Relaxed structures from a DFT study of interstitial H in amorphous In-Zn oxide (In:Zn = 1:3)

They can include metastable forms and reference structures, such as a clean host or a free molecule. Learned potentials proposed many of the starting structures, and made any amorphous part.

A periodic cell (HIn18O81Zn54, charge +1), relaxed in r2SCAN:
154
Lattice="12.3486 0 0 0 12.3486 0 0 0 12.3486" pbc="T T T"
Zn 2.669 0.519 0.022
O 7.3 10.844 0.144
O 3.495 5.153 0.188
O 6.079 6.798 0.159
In 5.717 1.842 0.255
In 11.675 1.967 0.255
In 7.082 8.68 0.26
O 7.826 1.377 0.512
O 1.002 7.278 0.527
O 11.385 9.977 0.452
O 4.534 0.003 0.562
O 3.226 2.488 0.573
O 9.044 8.021 0.859
O 0.969 0.826 1.077
O 0.461 3.866 1.165
Zn 12.275 5.749 1.24
Zn 4.511 6.437 1.229
Zn 10.009 3.998 1.548
O 8.2 4.893 1.503
In 0.466 11.118 1.47
Zn 4.174 3.932 1.611
O 3.447 8.097 1.55
Zn 9.828 9.696 1.562
Zn 8.983 1.101 2.103
O 10.591 2.179 2.121
O 5.784 2.882 2.113
Zn 7.089 11.096 2.095
Zn 9.029 6.586 2.169
Zn 1.611 8.006 2.212
In 1.729 2.586 2.294
O 9.04 11.473 2.257
O 6.674 9.118 2.409
Zn 4.043 12.05 2.391
Zn 7.429 3.745 2.82
O 10.454 5.257 2.973
O 0.907 9.649 2.982
In 4.754 8.54 3.121
O 4.892 6.275 3.236
O 0.293 6.837 3.159
O 5.909 12.096 3.213
O 2.791 0.953 3.35
O 3.24 3.797 3.325
O 11.927 12.153 3.331
O 3.811 10.438 3.424
Zn 6.37 1.532 3.499
O 10.035 9.29 3.474
O 8.235 1.966 3.716
Zn 11.371 1.727 3.818
Zn 8.07 8.936 3.923
Zn 10.235 11.273 3.86
O 8.295 7.012 3.959
O 0.552 2.972 4.143
In 12.271 5.015 4.149
Zn 1.333 12.231 4.087
Zn 6.497 6.292 4.309
In 11.679 8.347 4.341
Zn 3.794 2.325 4.492
Zn 3.576 5.359 4.545
O 7.459 4.595 4.561
Zn 2.359 9.575 4.586
Zn 9.288 5.349 4.707
Zn 5.221 10.999 4.699
O 3.807 8.231 4.977
O 5.63 2.158 5.177
O 6.74 9.795 5.188
O 1.715 5.313 5.34
Zn 8.714 1.613 5.617
O 10.724 1.606 5.632
O 1.84 11.244 5.585
O 0.921 8.614 5.696
O 9.675 11.244 5.671
O 10.872 4.926 5.789
Zn 1.53 3.376 5.918
O 10.316 7.834 5.998
Zn 5.323 8.662 6.121
In 6.614 3.748 6.246
O 4.57 4.618 6.239
O 6.383 6.967 6.19
O 2.951 2.1 6.253
Zn 7.858 10.912 6.41
Zn 5.673 0.735 6.46
Zn 1.532 6.95 6.46
O 4.617 11.48 6.497
Zn 8.209 7.631 6.63
Zn 2.883 0.156 6.662
Zn 10.889 0.015 6.825
O 8.663 3.218 6.846
Zn 10.244 9.579 6.84
O 7.587 0.448 6.86
Zn 0.951 10.237 6.991
In 10.915 3.179 7.114
Zn 10.667 6.279 7.369
O 8.402 9.383 7.543
Zn 3.952 3.151 7.629
In 4.949 6.216 7.621
O 11.548 10.71 7.61
O 0.756 3.417 7.726
O 8.734 6.308 7.938
O 2.843 6.442 7.883
O 0.116 6.691 7.981
O 4.721 8.622 7.97
O 5.187 1.607 8.127
O 1.763 0.024 8.188
O 11.105 1.353 8.315
O 6.453 4.259 8.259
Zn 4.979 10.516 8.258
Zn 1.41 5.189 8.559
O 1.507 9.392 8.726
In 8.508 4.247 8.817
O 10.616 4.451 8.807
Zn 3.009 8.172 8.842
In 7.08 0.858 8.98
In 0.754 1.614 9.042
Zn 12.272 8.274 9.027
H 11.958 11.287 9.036
O 6.581 11.131 9.207
Zn 7.554 6.87 9.436
Zn 8.16 9.932 9.407
O 3.636 3.716 9.485
Zn 4.075 0.99 9.588
O 5.651 6.327 9.596
O 8.535 2.162 9.714
O 3.943 11.254 9.775
Zn 10.129 0.846 9.902
Zn 5.434 4.277 10
In 1.896 11.109 9.973
O 12.206 11.607 9.962
O 9.192 11.413 10.129
O 11.024 8.636 10.396
O 2.433 1.245 10.536
O 1.212 5.155 10.511
O 8.458 5.526 10.642
O 7.954 8.387 10.596
O 5.779 0.949 10.708
In 11.434 4.58 10.732
O 0.235 2.707 10.789
O 3.068 7.904 10.789
Zn 4.995 7.534 10.892
Zn 10.825 10.637 10.973
In 2.359 3.442 11.219
In 5.564 11.239 11.226
Zn 9.515 7.241 11.278
O 6.416 3.609 11.541
Zn 8.363 2.799 11.579
Zn 2.211 6.405 11.628
O 10.507 0.446 11.825
O 5.154 9.293 11.803
O 10.15 3.441 12.019
O 11.041 6.207 12.044
Zn 11.918 8.148 12.032
Zn 8.689 12.102 12.015
Zn 7.245 5.278 12.183
O 2.001 10.791 12.195
Zn 3.214 9.263 12.292

A periodic cell (HIn18O81Zn54, charge +1), relaxed in HSE06:
154
Lattice="12.3486 0 0 0 12.3486 0 0 0 12.3486" pbc="T T T"
Zn 2.657 0.533 0.022
O 7.289 10.841 0.137
O 3.521 5.159 0.205
O 6.087 6.805 0.158
In 7.08 8.684 0.25
In 5.763 1.825 0.254
In 11.669 1.954 0.259
O 7.843 1.368 0.507
O 0.996 7.261 0.533
O 11.392 9.977 0.459
O 4.533 0.035 0.557
O 3.151 2.506 0.577
O 9.031 8.02 0.859
O 0.951 0.811 1.083
O 0.419 3.86 1.203
Zn 12.263 5.745 1.238
Zn 4.52 6.451 1.242
O 8.205 4.874 1.504
In 0.473 11.114 1.459
Zn 4.161 3.902 1.599
Zn 10.019 3.98 1.555
O 3.443 8.105 1.553
Zn 9.836 9.683 1.567
Zn 8.985 1.087 2.109
O 10.589 2.162 2.12
O 5.779 2.861 2.1
Zn 7.084 11.089 2.09
Zn 9.012 6.574 2.165
Zn 1.597 8.007 2.207
In 1.713 2.593 2.293
O 9.034 11.458 2.262
O 6.662 9.115 2.401
Zn 4.055 12.075 2.391
Zn 7.414 3.744 2.821
O 10.459 5.255 2.972
O 0.926 9.668 2.964
In 4.745 8.558 3.108
O 4.896 6.296 3.247
O 0.281 6.841 3.181
O 5.916 12.104 3.21
O 2.781 0.965 3.34
O 3.235 3.794 3.319
O 11.93 12.152 3.338
O 3.819 10.453 3.407
Zn 6.373 1.535 3.517
O 10.053 9.283 3.479
O 8.233 1.97 3.713
Zn 11.379 1.726 3.82
Zn 8.066 8.93 3.909
Zn 10.246 11.261 3.857
O 8.292 7.011 3.956
O 0.549 2.982 4.141
In 12.268 5.013 4.147
Zn 1.339 12.224 4.079
Zn 6.496 6.301 4.33
In 11.674 8.333 4.353
Zn 3.785 2.326 4.491
Zn 3.575 5.349 4.535
O 7.451 4.597 4.564
Zn 2.364 9.592 4.58
Zn 9.288 5.341 4.695
Zn 5.221 10.998 4.688
O 3.827 8.272 4.963
O 5.629 2.18 5.184
O 6.745 9.801 5.181
O 1.709 5.316 5.331
Zn 8.72 1.625 5.619
O 10.727 1.619 5.639
O 1.84 11.252 5.59
O 0.919 8.613 5.68
O 9.675 11.261 5.667
O 10.878 4.92 5.785
Zn 1.522 3.381 5.921
O 10.325 7.845 5.999
Zn 5.328 8.672 6.125
O 6.377 6.974 6.212
O 2.95 2.112 6.252
In 6.619 3.764 6.251
O 4.584 4.634 6.255
Zn 7.859 10.924 6.4
Zn 5.676 0.755 6.468
Zn 1.52 6.946 6.457
O 4.626 11.498 6.487
Zn 2.88 0.162 6.665
Zn 8.2 7.64 6.668
Zn 10.9 0.019 6.824
O 8.669 3.235 6.838
Zn 10.229 9.598 6.829
O 7.584 0.459 6.866
Zn 0.95 10.222 6.979
In 10.912 3.18 7.121
Zn 10.667 6.283 7.348
O 8.398 9.398 7.543
Zn 3.965 3.152 7.628
In 4.93 6.235 7.618
O 11.556 10.708 7.598
O 0.746 3.416 7.729
O 8.742 6.302 7.944
O 2.837 6.452 7.881
O 0.109 6.695 7.982
O 4.718 8.638 7.97
O 5.183 1.603 8.139
O 1.778 0.057 8.205
O 11.113 1.355 8.316
O 6.477 4.231 8.263
Zn 4.974 10.534 8.26
Zn 1.392 5.201 8.568
O 1.519 9.404 8.729
In 8.517 4.241 8.812
O 10.614 4.427 8.823
Zn 3.015 8.177 8.853
In 7.064 0.863 8.979
In 0.746 1.624 9.043
Zn 12.289 8.283 9.028
H 11.967 11.282 9.024
O 6.579 11.145 9.215
Zn 7.547 6.848 9.446
Zn 8.15 9.934 9.413
O 3.641 3.701 9.493
Zn 4.074 0.988 9.605
O 5.641 6.319 9.575
O 8.528 2.144 9.703
O 3.939 11.258 9.785
Zn 10.127 0.831 9.896
O 12.213 11.596 9.945
Zn 5.444 4.264 9.991
In 1.898 11.124 9.965
O 9.205 11.392 10.143
O 11.04 8.626 10.4
O 2.426 1.252 10.538
O 1.213 5.137 10.522
O 8.45 5.508 10.639
O 7.948 8.376 10.592
O 5.785 0.942 10.713
In 11.434 4.562 10.739
O 0.234 2.699 10.796
O 3.075 7.881 10.795
Zn 5 7.52 10.897
Zn 10.846 10.625 10.966
In 2.355 3.427 11.199
In 5.558 11.241 11.226
Zn 9.51 7.232 11.274
O 6.421 3.596 11.545
Zn 8.378 2.788 11.566
Zn 2.221 6.385 11.649
O 10.512 0.447 11.818
O 5.16 9.298 11.79
O 10.16 3.432 12.019
O 11.039 6.194 12.03
Zn 11.914 8.14 12.042
Zn 8.691 12.092 12.004
Zn 7.24 5.269 12.188
O 2.002 10.791 12.178
Zn 3.219 9.257 12.278

A periodic cell (In18O81Zn54), relaxed in r2SCAN:
153
Lattice="12.3486 0 0 0 12.3486 0 0 0 12.3486" pbc="T T T"
Zn 2.629 0.612 0.014
In 11.645 1.837 0.141
O 7.519 10.798 0.085
O 3.269 5.241 0.248
O 6.036 6.779 0.152
In 5.747 1.918 0.262
In 7.09 8.636 0.318
O 0.885 7.602 0.413
O 11.101 10.162 0.397
O 4.537 0.101 0.522
O 2.955 2.576 0.649
O 7.763 1.879 0.816
O 8.977 7.856 1.035
O 0.888 0.824 1.061
Zn 12.249 6.026 1.13
Zn 4.46 6.432 1.214
O 8.203 4.918 1.445
In 0.384 11.099 1.405
Zn 4.074 3.938 1.582
Zn 10.112 4.008 1.608
O 3.394 8.098 1.557
Zn 9.849 9.5 1.68
O 0.283 4.273 1.799
Zn 7.135 11.148 2.019
Zn 9.011 1.064 2.068
O 10.656 2.123 2.066
O 5.618 2.87 2.189
Zn 1.541 8.081 2.183
In 1.61 2.627 2.341
O 9.059 11.465 2.278
Zn 4.035 12.081 2.339
O 6.619 9.184 2.396
Zn 8.904 6.471 2.49
Zn 7.384 3.665 2.62
O 0.852 9.7 2.976
O 0.144 6.902 3.078
In 4.71 8.562 3.118
O 5.913 12.103 3.141
O 10.217 5.098 3.222
O 4.84 6.303 3.224
O 2.755 0.939 3.295
O 3.178 3.79 3.328
O 11.889 12.125 3.328
O 3.774 10.477 3.399
Zn 6.421 1.524 3.495
O 9.999 9.285 3.571
O 8.29 1.925 3.744
Zn 11.332 1.67 3.821
In 12.262 4.936 3.938
Zn 7.977 9.043 3.925
Zn 10.213 11.268 3.889
Zn 1.317 12.214 4.034
O 0.531 2.844 4.222
O 8.17 7.16 4.175
Zn 6.448 6.279 4.301
Zn 3.789 2.293 4.416
O 7.35 4.541 4.421
In 11.671 8.332 4.39
Zn 3.541 5.335 4.501
Zn 2.352 9.611 4.614
Zn 5.188 11.047 4.663
Zn 9.258 4.609 4.93
O 3.83 8.312 5
O 5.611 2.108 5.161
O 1.669 5.298 5.24
O 6.7 9.894 5.202
Zn 8.712 1.584 5.637
O 1.778 11.275 5.59
O 10.708 1.574 5.661
O 0.939 8.621 5.714
O 9.669 11.212 5.715
O 11.014 4.783 5.817
Zn 1.517 3.374 5.904
O 10.412 7.791 6.052
Zn 5.372 8.696 6.141
O 2.958 2.083 6.194
In 6.52 3.759 6.167
O 4.519 4.611 6.204
O 6.34 6.943 6.191
Zn 1.531 6.892 6.387
Zn 8.294 7.481 6.395
Zn 5.662 0.734 6.477
Zn 7.853 10.891 6.475
O 4.599 11.497 6.499
O 8.649 3.36 6.632
Zn 2.855 0.172 6.652
Zn 10.9 12.335 6.822
O 7.591 0.46 6.897
Zn 10.212 9.526 6.863
Zn 0.971 10.272 7.043
In 11.099 3.127 7.154
Zn 10.712 6.185 7.301
O 8.363 9.273 7.502
Zn 3.894 3.114 7.588
In 4.939 6.22 7.577
O 11.523 10.677 7.652
O 0.858 3.317 7.784
O 2.879 6.534 7.82
O 8.757 6.271 7.884
O 0.203 6.472 7.903
O 4.791 8.702 7.986
O 5.168 1.615 8.15
O 6.434 4.216 8.22
O 1.848 12.317 8.244
O 11.137 1.315 8.316
Zn 4.991 10.578 8.291
Zn 1.66 5.089 8.567
O 1.567 9.403 8.724
In 8.494 4.238 8.758
O 10.6 4.379 8.807
Zn 3.105 8.227 8.825
Zn 0.142 8.023 8.906
In 7.073 0.875 8.982
In 0.769 1.477 9.211
O 6.652 11.121 9.23
O 3.488 3.989 9.29
Zn 7.61 6.879 9.377
Zn 8.185 9.826 9.385
O 5.681 6.393 9.531
Zn 4.13 0.914 9.608
O 8.51 2.215 9.687
Zn 11.278 10.686 9.651
Zn 10.045 0.797 9.786
Zn 5.356 4.376 9.902
O 3.982 11.254 9.869
O 9.414 11.258 9.927
In 1.901 11.067 10.045
O 11.296 8.805 10.077
O 0.095 12.055 10.395
O 2.592 1.447 10.548
O 1.218 5.255 10.513
O 8.306 5.412 10.637
O 5.894 0.955 10.738
In 11.499 4.623 10.672
O 8.033 8.312 10.661
O 3.129 7.965 10.783
O 0.32 2.781 10.88
Zn 5.038 7.552 10.893
In 2.449 3.565 11.184
In 5.687 11.264 11.27
Zn 9.284 6.927 11.547
Zn 8.756 2.427 11.646
Zn 2.116 6.57 11.634
O 5.76 3.793 11.661
O 10.033 0.78 11.754
Zn 11.761 8.412 11.847
O 11.073 6.346 11.884
O 5.211 9.336 11.855
Zn 9.376 11.316 11.949
O 10.322 3.545 12.07
Zn 7.098 5.1 12.189
Zn 3.263 9.301 12.322
O 2.039 10.806 12.286

A periodic cell (HIn18O81Zn54, net moment 1 μB), relaxed in r2SCAN:
154
Lattice="12.3486 0 0 0 12.3486 0 0 0 12.3486" pbc="T T T"
Zn 2.707 0.581 0.051
O 7.342 10.883 0.097
O 3.469 5.194 0.246
O 6.056 6.863 0.191
In 12.309 11.616 0.175
In 5.76 1.843 0.291
In 7.122 8.727 0.32
In 11.609 2.306 0.419
O 7.875 1.376 0.519
O 1.035 7.456 0.507
O 4.549 0.015 0.624
O 3.162 2.519 0.695
O 11.485 9.836 0.651
O 0.89 0.983 0.955
O 9.001 7.976 1.054
Zn 12.347 5.895 1.211
Zn 4.493 6.497 1.272
O 0.438 4.009 1.362
O 8.04 5.128 1.57
O 3.425 8.153 1.626
Zn 4.061 3.941 1.695
Zn 9.699 4.081 1.726
Zn 9.905 9.669 1.654
Zn 7.055 11.264 2.042
O 5.738 2.872 2.134
Zn 9.019 1.101 2.161
O 10.488 2.358 2.23
Zn 1.457 8.306 2.16
O 9.008 11.44 2.203
In 1.651 2.498 2.396
O 6.665 9.275 2.414
Zn 3.979 12.074 2.453
Zn 8.948 6.664 2.577
Zn 6.663 4.461 2.702
O 5.064 5.865 3.141
O 0.141 6.854 3.083
In 4.788 8.725 3.072
O 5.866 12.223 3.196
O 10.177 5.185 3.288
O 11.703 12.279 3.277
O 2.604 0.773 3.389
O 3.201 3.644 3.409
O 0.999 9.635 3.449
Zn 6.577 1.668 3.515
O 10.017 9.326 3.588
O 3.767 10.481 3.634
Zn 1.085 11.697 3.817
Zn 11.322 1.722 3.91
Zn 10.167 11.333 3.895
O 8.405 1.591 3.953
Zn 8.027 9.165 3.952
In 12.181 5.015 4.1
O 0.483 2.992 4.178
O 8.1 7.272 4.251
In 11.722 8.379 4.393
Zn 3.746 2.089 4.467
O 7.319 4.569 4.544
Zn 6.405 6.376 4.515
Zn 3.598 5.198 4.574
Zn 5.256 11.172 4.747
Zn 2.472 9.285 4.793
O 4.031 8.022 4.87
Zn 9.233 4.497 4.977
O 5.591 2.084 5.149
O 1.702 5.276 5.273
O 6.7 9.941 5.264
Zn 8.837 1.392 5.821
O 10.818 1.604 5.794
O 9.724 11.288 5.777
O 0.924 11.737 5.81
Zn 1.498 3.358 5.899
O 10.986 4.765 5.902
O 0.967 8.442 5.852
O 10.463 7.818 6.055
O 2.923 2.091 6.239
In 6.523 3.651 6.24
Zn 5.414 8.672 6.161
O 4.543 4.577 6.278
O 6.384 6.962 6.359
Zn 8.358 7.523 6.405
H 2.656 10.157 6.359
Zn 5.609 0.756 6.534
Zn 1.532 6.738 6.534
Zn 7.901 10.918 6.549
O 4.439 11.583 6.497
Zn 2.572 0.181 6.551
O 8.644 3.303 6.679
Zn 11.367 12.28 6.704
Zn 10.227 9.578 6.834
O 7.524 0.442 6.988
Zn 1.007 10.134 6.985
In 11.15 3.092 7.268
Zn 10.732 6.206 7.319
O 8.414 9.309 7.575
Zn 3.839 3.118 7.661
In 4.999 6.131 7.689
O 11.587 10.564 7.747
O 0.92 3.344 7.834
O 8.803 6.302 7.886
O 2.924 6.44 7.92
O 0.191 6.44 8.023
O 4.742 8.735 7.956
O 5.176 1.677 8.179
Zn 4.98 10.613 8.234
O 6.467 4.256 8.264
O 2.081 0.146 8.402
O 11.251 1.255 8.42
In 8.523 4.279 8.747
Zn 1.672 5.045 8.688
O 1.56 9.316 8.707
Zn 3.12 8.171 8.84
O 10.609 4.369 8.854
Zn 0.065 8.039 8.956
In 7.061 0.892 9.066
O 6.611 11.142 9.24
In 0.797 1.518 9.317
O 3.586 3.945 9.442
Zn 7.676 6.958 9.379
Zn 8.179 9.949 9.448
Zn 3.965 0.891 9.486
O 5.754 6.392 9.624
O 8.568 2.198 9.728
Zn 11.061 10.618 9.666
O 3.996 11.222 9.826
In 1.952 10.972 9.94
Zn 10.167 0.919 9.984
Zn 5.444 4.285 10.002
O 9.318 11.457 10.078
O 11.234 8.744 10.199
O 0.111 11.832 10.39
O 2.546 1.486 10.641
O 1.236 5.228 10.606
O 8.461 5.557 10.628
O 5.74 0.976 10.736
In 11.431 4.678 10.736
O 8.049 8.404 10.672
O 3.13 7.96 10.798
O 0.193 2.826 10.902
Zn 5.059 7.596 10.908
In 2.392 3.534 11.323
In 5.576 11.271 11.262
Zn 9.416 7.151 11.528
Zn 8.371 2.837 11.604
O 6.412 3.642 11.562
Zn 2.24 6.502 11.67
Zn 11.914 8.285 11.922
O 5.179 9.332 11.886
O 10.575 0.583 11.998
O 11.112 6.345 11.998
O 10.063 3.658 12.125
Zn 7.218 5.351 12.144
O 2.076 10.865 12.125
Zn 8.852 12.015 12.07
Zn 3.23 9.313 12.323

A periodic cell (HIn18O81Zn54, net moment 1 μB), relaxed in HSE06:
154
Lattice="12.3486 0 0 0 12.3486 0 0 0 12.3486" pbc="T T T"
Zn 2.66 0.62 0.031
O 7.38 10.871 0.106
In 12.336 11.576 0.119
O 6.022 6.846 0.152
In 5.88 1.766 0.303
O 3.448 5.179 0.259
In 7.139 8.705 0.34
O 4.558 0.09 0.537
In 11.634 2.295 0.458
O 0.957 7.458 0.453
O 11.38 9.861 0.531
O 7.946 1.4 0.58
O 3.009 2.533 0.673
O 0.846 0.914 0.997
O 8.976 7.91 1.116
Zn 12.282 5.899 1.185
Zn 4.469 6.479 1.284
O 0.372 4.011 1.394
O 7.992 5.064 1.513
O 3.382 8.126 1.601
Zn 4.032 3.874 1.654
Zn 9.672 4.029 1.74
Zn 9.933 9.589 1.682
O 5.713 2.857 2.102
Zn 1.428 8.231 2.129
Zn 7.102 11.232 2.07
O 9.063 11.471 2.202
Zn 9.015 1.125 2.276
O 10.519 2.318 2.267
In 1.622 2.518 2.406
O 6.682 9.261 2.409
Zn 4.049 12.162 2.394
Zn 8.891 6.593 2.609
Zn 6.607 4.476 2.69
In 4.754 8.795 2.982
O 5.042 5.867 3.136
O 0.075 6.82 3.065
O 5.93 12.279 3.161
O 2.644 0.827 3.329
O 10.115 5.134 3.301
O 0.934 9.601 3.332
O 3.191 3.641 3.395
O 3.842 10.567 3.503
Zn 6.55 1.726 3.561
O 10.023 9.324 3.608
O 11.8 12.273 3.645
Zn 1.236 11.7 3.813
Zn 8.026 9.14 3.948
Zn 10.211 11.297 3.914
O 8.383 1.725 4.009
Zn 11.313 1.735 3.999
In 12.125 5.014 4.093
O 0.453 3.014 4.177
O 8.075 7.26 4.298
In 11.768 8.383 4.384
Zn 3.756 2.1 4.469
O 7.259 4.583 4.537
Zn 3.558 5.208 4.532
Zn 6.36 6.386 4.519
Zn 2.436 9.402 4.69
Zn 5.261 11.247 4.723
O 3.983 8.132 4.78
Zn 9.18 4.459 4.981
O 5.589 2.091 5.223
O 1.667 5.291 5.248
O 6.681 9.953 5.24
O 1.849 11.11 5.611
O 0.999 8.478 5.839
O 9.621 11.299 5.773
Zn 8.744 1.502 5.876
O 10.736 1.674 5.883
Zn 1.477 3.379 5.851
O 10.95 4.754 5.903
O 10.49 7.837 6.025
Zn 5.418 8.626 6.029
O 2.852 2.063 6.197
In 6.452 3.735 6.25
O 4.473 4.571 6.278
O 6.281 6.955 6.378
Zn 8.314 7.494 6.403
Zn 1.538 6.771 6.494
Zn 7.84 10.891 6.536
O 4.647 11.72 6.532
Zn 2.756 0.147 6.568
O 8.518 3.365 6.718
Zn 5.726 0.933 6.766
Zn 10.183 9.577 6.774
Zn 10.954 0.026 6.902
Zn 0.894 10.15 6.982
O 7.59 0.42 7.137
H 3.484 9.498 7.056
In 11.184 3.156 7.311
Zn 10.731 6.242 7.274
Zn 3.653 3.147 7.611
O 4.21 9.115 7.561
O 8.401 9.284 7.572
O 11.505 10.674 7.668
O 0.946 3.356 7.827
In 4.983 6.006 7.783
O 8.818 6.315 7.879
O 2.927 6.449 7.914
O 0.191 6.457 7.999
Zn 5.056 10.762 8.229
O 1.884 0.041 8.267
O 5.12 1.944 8.305
O 6.43 4.438 8.304
O 11.238 1.33 8.471
Zn 1.62 5.098 8.68
O 1.563 9.336 8.693
In 8.515 4.321 8.755
O 10.602 4.394 8.883
Zn 0.051 8.07 8.907
Zn 3.047 8.085 8.925
O 5.744 7.216 9.246
In 7.532 0.525 9.253
In 0.845 1.528 9.261
Zn 7.664 7.034 9.338
O 6.63 10.928 9.309
O 3.577 3.97 9.433
Zn 8.259 9.826 9.479
Zn 4.151 0.914 9.612
Zn 11.051 10.698 9.611
O 8.639 2.242 9.752
Zn 5.492 3.468 9.752
O 4.014 11.286 9.808
In 1.954 11.011 9.881
O 9.24 11.606 9.935
Zn 10.313 1.048 10.13
O 11.225 8.836 10.105
O 0.099 11.862 10.364
O 2.589 1.474 10.565
O 1.222 5.211 10.605
O 8.3 5.54 10.597
O 5.971 0.879 10.687
In 11.461 4.633 10.745
O 3.137 7.934 10.832
O 8.132 8.38 10.763
O 0.197 2.771 10.896
Zn 5.075 7.627 10.941
In 2.418 3.55 11.271
In 5.588 11.22 11.288
O 6.376 3.504 11.495
Zn 8.403 2.844 11.608
Zn 9.313 6.989 11.614
Zn 2.22 6.481 11.711
Zn 11.826 8.279 11.84
O 11.079 6.33 11.936
O 10.596 0.565 12.029
O 5.164 9.354 12.001
O 10.097 3.643 12.142
Zn 7.055 5.253 12.098
O 2.076 10.882 12.052
Zn 3.188 9.309 12.327
Zn 8.902 12.021 12.254

A periodic cell (HIn18O81Zn54, charge -1), relaxed in r2SCAN:
154
Lattice="12.3486 0 0 0 12.3486 0 0 0 12.3486" pbc="T T T"
Zn 2.723 0.686 0.093
O 6.048 6.906 0.105
O 7.323 10.888 0.122
In -0.001 11.628 0.174
In 5.834 1.822 0.308
In 7.099 8.73 0.312
In 11.651 2.329 0.443
O 7.944 1.385 0.471
O 1.001 7.484 0.452
O 4.536 0.061 0.628
O 11.4 9.887 0.568
O 3.134 2.674 0.774
O 0.915 0.997 1.005
Zn 4.4 6.352 1.004
O 8.986 7.973 1.058
Zn 12.339 5.932 1.189
O 0.399 4.056 1.451
O 8.095 5.101 1.517
O 3.395 8.04 1.546
Zn 9.756 4.093 1.718
Zn 9.892 9.662 1.66
Zn 4.186 3.812 1.909
Zn 9.036 1.114 2.128
Zn 1.469 8.276 2.137
Zn 7.065 11.185 2.092
O 10.505 2.361 2.244
O 5.859 2.675 2.199
O 9.015 11.452 2.177
In 1.661 2.543 2.449
O 6.661 9.205 2.42
Zn 4.028 12.004 2.453
Zn 6.738 4.381 2.645
O 5.048 5.41 2.559
Zn 8.916 6.651 2.558
In 4.77 8.532 2.996
O 0.125 6.862 3.061
O 10.168 5.193 3.292
O 0.948 9.651 3.335
O 5.877 12.109 3.271
O 2.654 0.753 3.353
O 11.683 12.287 3.412
O 3.833 10.321 3.502
Zn 6.63 1.528 3.582
O 3.166 3.609 3.583
O 9.975 9.332 3.59
Zn 1.105 11.766 3.76
Zn 10.103 11.345 3.913
O 8.472 1.491 3.967
Zn 11.27 1.738 3.963
Zn 7.994 9.077 3.984
In 12.17 5.016 4.084
O 0.45 2.978 4.21
O 8.094 7.185 4.252
In 11.712 8.404 4.359
Zn 3.78 2.015 4.508
O 7.262 4.573 4.53
O 4.576 7.141 4.527
Zn 3.614 5.304 4.566
Zn 6.379 6.354 4.598
Zn 2.375 9.595 4.793
Zn 5.213 10.996 4.771
Zn 9.186 4.611 4.981
O 5.628 2.049 5.176
O 1.666 5.298 5.262
O 6.682 9.809 5.312
O 1.589 11.291 5.615
Zn 8.782 1.484 5.85
O 0.931 8.506 5.805
H 3.658 9.128 5.77
O 9.642 11.272 5.79
O 10.785 1.624 5.866
Zn 1.564 3.372 5.861
O 10.951 4.799 5.892
O 10.417 7.851 6.04
Zn 5.232 8.53 6.151
O 2.922 2.044 6.261
In 6.485 3.664 6.255
O 4.526 4.559 6.299
Zn 1.503 6.804 6.469
O 6.421 6.962 6.505
Zn 8.31 7.575 6.503
O 4.546 11.543 6.538
Zn 2.72 0.124 6.612
Zn 5.665 0.725 6.554
Zn 7.824 10.882 6.554
O 8.596 3.355 6.663
Zn 10.204 9.585 6.829
Zn 10.947 0.019 6.948
O 7.573 0.435 7.036
Zn 0.839 10.146 6.978
In 11.186 3.154 7.266
Zn 10.708 6.252 7.299
Zn 3.843 3.09 7.649
O 8.423 9.337 7.635
In 4.984 6.084 7.745
O 0.926 3.345 7.805
O 11.486 10.695 7.754
O 8.816 6.323 7.939
O 2.907 6.49 7.859
O 0.176 6.466 7.953
O 4.848 8.681 8.083
O 5.19 1.662 8.188
O 6.444 4.242 8.303
Zn 5.041 10.572 8.251
O 2.025 0.149 8.395
O 11.2 1.336 8.505
Zn 1.662 5.069 8.604
O 1.534 9.37 8.637
In 8.502 4.295 8.746
Zn 3.105 8.243 8.739
O 10.589 4.378 8.851
Zn 0.1 8.023 8.946
In 7.069 0.903 9.095
In 0.804 1.539 9.338
O 6.635 11.154 9.291
O 3.563 3.978 9.362
Zn 7.633 6.958 9.407
Zn 3.988 0.921 9.521
Zn 8.201 9.966 9.495
O 8.559 2.228 9.743
O 5.728 6.37 9.673
Zn 11.069 10.65 9.714
O 4.005 11.259 9.8
In 1.968 10.966 9.934
Zn 10.154 0.978 10.085
Zn 5.38 4.327 10.068
O 9.332 11.488 10.127
O 11.271 8.776 10.152
O 0.136 11.864 10.393
O 1.122 5.29 10.477
O 8.44 5.533 10.643
O 2.582 1.55 10.666
In 11.414 4.696 10.717
O 3.064 8.122 10.712
O 8.059 8.405 10.684
O 5.745 0.986 10.753
O 0.237 2.856 10.932
Zn 4.984 7.657 10.851
In 2.41 3.633 11.289
In 5.559 11.282 11.276
Zn 2.13 6.62 11.457
Zn 8.377 2.911 11.603
O 6.394 3.645 11.594
Zn 9.365 7.111 11.564
Zn 11.855 8.303 11.905
O 5.143 9.36 11.903
O 10.615 0.598 12.044
O 11.082 6.36 11.998
O 10.104 3.655 12.115
O 3.445 5.309 12.073
O 2.078 10.898 12.126
Zn 8.874 11.996 12.111
Zn 7.168 5.374 12.151
Zn 3.197 9.325 12.346
